Relaxed structures: Fe3InSn2

Hydrostatic pressure was applied to Fe3InSn2. The atoms and the lattice relaxed at each pressure.

Fe3InSn2 (P6/mmm), at 4 GPa, spin-polarized, relaxed in PBEsol (GPAW):
{"group": "P6/mmm", "cell": {"a": 5.189, "c": 4.298}, "sites": [["Fe", "3f", 0, 0.5, 0], ["In", "1a", 0, 0, 0], ["Sn", "2d", "1/3", "2/3", 0.5]]}

Fe3InSn2 (P6/mmm), at 8 GPa, spin-polarized, relaxed in PBEsol (GPAW):
{"group": "P6/mmm", "cell": {"a": 5.146, "c": 4.256}, "sites": [["Fe", "3f", 0, 0.5, 0], ["In", "1a", 0, 0, 0], ["Sn", "2d", "1/3", "2/3", 0.5]]}

Fe3InSn2 (P6/mmm), at 12 GPa, spin-polarized, relaxed in PBEsol (GPAW):
{"group": "P6/mmm", "cell": {"a": 5.109, "c": 4.219}, "sites": [["Fe", "3f", 0, 0.5, 0], ["In", "1a", 0, 0, 0], ["Sn", "2d", "1/3", "2/3", 0.5]]}

Fe3InSn2 (P6/mmm), at 16 GPa, spin-polarized, relaxed in PBEsol (GPAW):
{"group": "P6/mmm", "cell": {"a": 5.075, "c": 4.187}, "sites": [["Fe", "3f", 0, 0.5, 0], ["In", "1a", 0, 0, 0], ["Sn", "2d", "1/3", "2/3", 0.5]]}
